Relaxed structures: Sb4Te3

In Sb4Te3, one Sb atom in 28 (6-fold site) was replaced by Ge, As or Bi. All runs used one cell of 49 atoms, in which the atoms and the lattice relaxed.

Sb4Te3 (R-3m), relaxed in HISS+SOC:
{"group": "R-3m", "cell": {"a": 4.285, "c": 42.903}, "sites": [["Sb", "6c", 0, 0, 0.1493], ["Sb", "6c", 0, 0, 0.2875], ["Te", "3a", 0, 0, 0], ["Te", "6c", 0, 0, 0.4179]]}

Ge substituting for Sb (6-fold site) in Sb4Te3 (R-3m), 1 in 28, relaxed in r2SCAN:
{"group": "R3", "cell": {"a": 11.367, "c": 43.498}, "sites": [["Ge", "3a", 0, 0, 0.7144], ["Sb", "3a", 0, 0, 0.1489], ["Sb", "3a", 0, 0, 0.2872], ["Sb", "3a", 0, 0, 0.8506], ["Sb", "9b", 0.0419, 0.2373, 0.956], ["Sb", "9b", 0.0477, 0.2379, 0.5172], ["Sb", "9b", 0.048, 0.2382, 0.8155], ["Sb", "9b", 0.0488, 0.2406, 0.3791], ["Sb", "9b", 0.1403, 0.7124, 0.2872], ["Sb", "9b", 0.1413, 0.718, 0.7123], ["Sb", "9b", 0.1427, 0.7141, 0.8508], ["Sb", "9b", 0.143, 0.7144, 0.1488], ["Te", "3a", 0, 0, 0.418], ["Te", "3a", 0, 0, 0.5816], ["Te", "3a", 0, 0, 0.9999], ["Te", "9b", 0.0477, 0.2383, 0.2486], ["Te", "9b", 0.0478, 0.2386, 0.0846], ["Te", "9b", 0.0478, 0.2359, 0.6667], ["Te", "9b", 0.1428, 0.7141, 0.0001], ["Te", "9b", 0.1434, 0.7139, 0.5824], ["Te", "9b", 0.1492, 0.7125, 0.4171]]}

Ge substituting for Sb (6-fold site) in Sb4Te3 (R-3m), 1 in 28, relaxed in PBEsol:
{"group": "R3", "cell": {"a": 11.313, "c": 40.864}, "sites": [["Ge", "3a", 0, 0, 0.2858], ["Sb", "3a", 0, 0, 0.1476], ["Sb", "3a", 0, 0, 0.7146], ["Sb", "3a", 0, 0, 0.8524], ["Sb", "9b", 0.0465, 0.8083, 0.3809], ["Sb", "9b", 0.0472, 0.8091, 0.8146], ["Sb", "9b", 0.0474, 0.8096, 0.5193], ["Sb", "9b", 0.0501, 0.8077, 0.9523], ["Sb", "9b", 0.1397, 0.4291, 0.7131], ["Sb", "9b", 0.1417, 0.4255, 0.2854], ["Sb", "9b", 0.1431, 0.4292, 0.1481], ["Sb", "9b", 0.1431, 0.4289, 0.8524], ["Te", "3a", 0, 0, 0.4228], ["Te", "3a", 0, 0, 0.5775], ["Te", "3a", 0, 0, 0.9999], ["Te", "9b", 0.0454, 0.8174, 0.2453], ["Te", "9b", 0.0456, 0.8092, 0.089], ["Te", "9b", 0.0479, 0.81, 0.6666], ["Te", "9b", 0.1424, 0.4286, 0.4227], ["Te", "9b", 0.1428, 0.4282, 0.5773], ["Te", "9b", 0.1471, 0.4333, 0.9995]]}

Ge substituting for Sb (6-fold site) in Sb4Te3 (R-3m), 1 in 28, relaxed in HSE06:
{"group": "R3", "cell": {"a": 11.304, "c": 42.785}, "sites": [["Ge", "3a", 0, 0, 0.7141], ["Sb", "3a", 0, 0, 0.1486], ["Sb", "3a", 0, 0, 0.2866], ["Sb", "3a", 0, 0, 0.8509], ["Sb", "9b", 0.0424, 0.2373, 0.9556], ["Sb", "9b", 0.0477, 0.2378, 0.5175], ["Sb", "9b", 0.0478, 0.2381, 0.8152], ["Sb", "9b", 0.0488, 0.2406, 0.3798], ["Sb", "9b", 0.1401, 0.7124, 0.2867], ["Sb", "9b", 0.1408, 0.7178, 0.7128], ["Sb", "9b", 0.1428, 0.7142, 0.851], ["Sb", "9b", 0.1432, 0.7146, 0.1485], ["Te", "3a", 0, 0, 0.419], ["Te", "3a", 0, 0, 0.5807], ["Te", "3a", 0, 0, 0.9997], ["Te", "9b", 0.0476, 0.2385, 0.0856], ["Te", "9b", 0.0479, 0.2383, 0.2477], ["Te", "9b", 0.048, 0.236, 0.6669], ["Te", "9b", 0.1429, 0.7141, 0], ["Te", "9b", 0.1433, 0.7135, 0.5816], ["Te", "9b", 0.1489, 0.7126, 0.418]]}

As substituting for Sb (6-fold site) in Sb4Te3 (R-3m), 1 in 28, relaxed in r2SCAN:
{"group": "R3", "cell": {"a": 11.4, "c": 43.336}, "sites": [["As", "3a", 0, 0, 0.7177], ["Sb", "3a", 0, 0, 0.1489], ["Sb", "3a", 0, 0, 0.2879], ["Sb", "3a", 0, 0, 0.851], ["Sb", "9b", 0.0428, 0.239, 0.9555], ["Sb", "9b", 0.0454, 0.2386, 0.3784], ["Sb", "9b", 0.0461, 0.2367, 0.5168], ["Sb", "9b", 0.0481, 0.2383, 0.8156], ["Sb", "9b", 0.141, 0.7129, 0.1482], ["Sb", "9b", 0.1413, 0.7124, 0.2874], ["Sb", "9b", 0.1423, 0.714, 0.8508], ["Sb", "9b", 0.1452, 0.7196, 0.7116], ["Te", "3a", 0, 0, 0.0007], ["Te", "3a", 0, 0, 0.4177], ["Te", "3a", 0, 0, 0.5818], ["Te", "9b", 0.0467, 0.2343, 0.6671], ["Te", "9b", 0.0479, 0.2386, 0.249], ["Te", "9b", 0.0495, 0.2383, 0.0844], ["Te", "9b", 0.1429, 0.7142, 0.0002], ["Te", "9b", 0.1431, 0.7136, 0.5826], ["Te", "9b", 0.1522, 0.7126, 0.4171]]}

As substituting for Sb (6-fold site) in Sb4Te3 (R-3m), 1 in 28, relaxed in PBEsol:
{"group": "R3", "cell": {"a": 11.347, "c": 40.644}, "sites": [["As", "3a", 0, 0, 0.7157], ["Sb", "3a", 0, 0, 0.1476], ["Sb", "3a", 0, 0, 0.2857], ["Sb", "3a", 0, 0, 0.8524], ["Sb", "9b", 0.0449, 0.2385, 0.9533], ["Sb", "9b", 0.046, 0.2369, 0.5184], ["Sb", "9b", 0.0476, 0.2398, 0.3809], ["Sb", "9b", 0.0479, 0.2383, 0.8143], ["Sb", "9b", 0.1408, 0.7125, 0.1469], ["Sb", "9b", 0.1425, 0.7142, 0.8522], ["Sb", "9b", 0.1425, 0.714, 0.2858], ["Sb", "9b", 0.1429, 0.7172, 0.7141], ["Te", "3a", 0, 0, 0.0003], ["Te", "3a", 0, 0, 0.4225], ["Te", "3a", 0, 0, 0.5771], ["Te", "9b", 0.0461, 0.2308, 0.6679], ["Te", "9b", 0.048, 0.2387, 0.2441], ["Te", "9b", 0.0483, 0.2379, 0.0893], ["Te", "9b", 0.1424, 0.7123, 0.5779], ["Te", "9b", 0.1429, 0.7141, 0.0001], ["Te", "9b", 0.1521, 0.7122, 0.4211]]}

As substituting for Sb (6-fold site) in Sb4Te3 (R-3m), 1 in 28, relaxed in HSE06:
{"group": "R3", "cell": {"a": 11.343, "c": 42.549}, "sites": [["As", "3a", 0, 0, 0.2818], ["Sb", "3a", 0, 0, 0.1487], ["Sb", "3a", 0, 0, 0.7125], ["Sb", "3a", 0, 0, 0.8513], ["Sb", "9b", 0.0456, 0.8078, 0.38], ["Sb", "9b", 0.0462, 0.8078, 0.5186], ["Sb", "9b", 0.0474, 0.809, 0.8155], ["Sb", "9b", 0.0536, 0.8121, 0.9546], ["Sb", "9b", 0.1367, 0.4274, 0.7115], ["Sb", "9b", 0.1398, 0.4281, 0.2878], ["Sb", "9b", 0.1426, 0.4298, 0.1495], ["Sb", "9b", 0.143, 0.4283, 0.8513], ["Te", "3a", 0, 0, 0.4193], ["Te", "3a", 0, 0, 0.5815], ["Te", "3a", 0, 0, 0.9992], ["Te", "9b", 0.046, 0.8193, 0.2487], ["Te", "9b", 0.0466, 0.8097, 0.085], ["Te", "9b", 0.0475, 0.8095, 0.6665], ["Te", "9b", 0.1427, 0.4281, 0.4187], ["Te", "9b", 0.1446, 0.4284, 0.5814], ["Te", "9b", 0.146, 0.4326, 0.9995]]}

As substituting for Sb (6-fold site) in Sb4Te3 (R-3m), 1 in 28, relaxed in HISS+SOC:
{"group": "R3", "cell": {"a": 11.317, "c": 42.965}, "sites": [["As", "3a", 0, 0, 0.7219], ["Sb", "3a", 0, 0, 0.1494], ["Sb", "3a", 0, 0, 0.2874], ["Sb", "3a", 0, 0, 0.8507], ["Sb", "9b", 0.0393, 0.2399, 0.9553], ["Sb", "9b", 0.042, 0.2364, 0.3779], ["Sb", "9b", 0.0465, 0.2375, 0.517], ["Sb", "9b", 0.0479, 0.2382, 0.8157], ["Sb", "9b", 0.1398, 0.7101, 0.2868], ["Sb", "9b", 0.1416, 0.713, 0.1488], ["Sb", "9b", 0.1421, 0.7141, 0.8507], ["Sb", "9b", 0.1471, 0.7212, 0.7116], ["Te", "3a", 0, 0, 0.0013], ["Te", "3a", 0, 0, 0.4169], ["Te", "3a", 0, 0, 0.5818], ["Te", "9b", 0.0472, 0.236, 0.6662], ["Te", "9b", 0.0476, 0.2381, 0.2489], ["Te", "9b", 0.0511, 0.2385, 0.0839], ["Te", "9b", 0.1434, 0.715, 0.5823], ["Te", "9b", 0.1435, 0.715, 0.0004], ["Te", "9b", 0.1519, 0.7124, 0.4181]]}

Bi substituting for Sb (6-fold site) in Sb4Te3 (R-3m), 1 in 28, relaxed in r2SCAN:
{"group": "R3", "cell": {"a": 11.443, "c": 43.386}, "sites": [["Bi", "3a", 0, 0, 0.2878], ["Sb", "3a", 0, 0, 0.1492], ["Sb", "3a", 0, 0, 0.7123], ["Sb", "3a", 0, 0, 0.8508], ["Sb", "9b", 0.0453, 0.8089, 0.9543], ["Sb", "9b", 0.0479, 0.8098, 0.8157], ["Sb", "9b", 0.0482, 0.8103, 0.3788], ["Sb", "9b", 0.0484, 0.8106, 0.5171], ["Sb", "9b", 0.1427, 0.4287, 0.8509], ["Sb", "9b", 0.1428, 0.4277, 0.1487], ["Sb", "9b", 0.144, 0.4292, 0.2878], ["Sb", "9b", 0.1449, 0.429, 0.7128], ["Te", "3a", 0, 0, 0.0003], ["Te", "3a", 0, 0, 0.4177], ["Te", "3a", 0, 0, 0.5824], ["Te", "9b", 0.0476, 0.8096, 0.6668], ["Te", "9b", 0.0484, 0.8096, 0.0847], ["Te", "9b", 0.0488, 0.804, 0.2483], ["Te", "9b", 0.1414, 0.4266, 0.0004], ["Te", "9b", 0.1422, 0.4288, 0.5823], ["Te", "9b", 0.1428, 0.4287, 0.4178]]}

Bi substituting for Sb (6-fold site) in Sb4Te3 (R-3m), 1 in 28, relaxed in PBEsol:
{"group": "R3", "cell": {"a": 11.389, "c": 40.755}, "sites": [["Bi", "3a", 0, 0, 0.7143], ["Sb", "3a", 0, 0, 0.1478], ["Sb", "3a", 0, 0, 0.2858], ["Sb", "3a", 0, 0, 0.8521], ["Sb", "9b", 0.0474, 0.238, 0.8144], ["Sb", "9b", 0.0476, 0.2372, 0.3809], ["Sb", "9b", 0.0485, 0.2389, 0.5192], ["Sb", "9b", 0.0493, 0.2378, 0.9519], ["Sb", "9b", 0.1427, 0.7128, 0.7143], ["Sb", "9b", 0.1431, 0.7145, 0.8523], ["Sb", "9b", 0.1433, 0.7146, 0.2858], ["Sb", "9b", 0.144, 0.7153, 0.1482], ["Te", "3a", 0, 0, 0.4226], ["Te", "3a", 0, 0, 0.5776], ["Te", "3a", 0, 0, 0.9998], ["Te", "9b", 0.0471, 0.2381, 0.0892], ["Te", "9b", 0.0474, 0.2379, 0.2441], ["Te", "9b", 0.0483, 0.2411, 0.6661], ["Te", "9b", 0.1383, 0.7153, 0.4231], ["Te", "9b", 0.1427, 0.7142, 0.9999], ["Te", "9b", 0.1431, 0.7154, 0.5772]]}

Bi substituting for Sb (6-fold site) in Sb4Te3 (R-3m), 1 in 28, relaxed in HSE06:
{"group": "R3", "cell": {"a": 11.384, "c": 42.603}, "sites": [["Bi", "3a", 0, 0, 0.7125], ["Sb", "3a", 0, 0, 0.1488], ["Sb", "3a", 0, 0, 0.2872], ["Sb", "3a", 0, 0, 0.851], ["Sb", "9b", 0.0474, 0.238, 0.8155], ["Sb", "9b", 0.0483, 0.2374, 0.3794], ["Sb", "9b", 0.0485, 0.2389, 0.5182], ["Sb", "9b", 0.0493, 0.2375, 0.9533], ["Sb", "9b", 0.1421, 0.7117, 0.7129], ["Sb", "9b", 0.1431, 0.7145, 0.8512], ["Sb", "9b", 0.1438, 0.7151, 0.2874], ["Sb", "9b", 0.1439, 0.7151, 0.1493], ["Te", "3a", 0, 0, 0.4186], ["Te", "3a", 0, 0, 0.5814], ["Te", "3a", 0, 0, 0.9997], ["Te", "9b", 0.0467, 0.2379, 0.0854], ["Te", "9b", 0.0474, 0.238, 0.2479], ["Te", "9b", 0.0482, 0.2404, 0.6662], ["Te", "9b", 0.1373, 0.7154, 0.4193], ["Te", "9b", 0.1429, 0.7143, 0.9999], ["Te", "9b", 0.143, 0.7153, 0.581]]}

Bi substituting for Sb (6-fold site) in Sb4Te3 (R-3m), 1 in 28, relaxed in HISS+SOC:
{"group": "R3", "cell": {"a": 11.351, "c": 42.933}, "sites": [["Bi", "3a", 0, 0, 0.711], ["Sb", "3a", 0, 0, 0.1492], ["Sb", "3a", 0, 0, 0.2875], ["Sb", "3a", 0, 0, 0.8504], ["Sb", "9b", 0.0439, 0.2351, 0.9547], ["Sb", "9b", 0.0472, 0.2383, 0.816], ["Sb", "9b", 0.0478, 0.238, 0.5175], ["Sb", "9b", 0.0495, 0.2364, 0.3789], ["Sb", "9b", 0.1411, 0.7117, 0.7138], ["Sb", "9b", 0.1421, 0.7152, 0.2865], ["Sb", "9b", 0.1431, 0.7145, 0.8506], ["Sb", "9b", 0.1433, 0.7147, 0.1494], ["Te", "3a", 0, 0, 0.4178], ["Te", "3a", 0, 0, 0.5816], ["Te", "3a", 0, 0, 0.9987], ["Te", "9b", 0.0453, 0.2382, 0.085], ["Te", "9b", 0.0489, 0.2433, 0.6661], ["Te", "9b", 0.0494, 0.2385, 0.2487], ["Te", "9b", 0.1346, 0.7151, 0.4184], ["Te", "9b", 0.1426, 0.7133, 0.0001], ["Te", "9b", 0.1443, 0.7164, 0.5821]]}
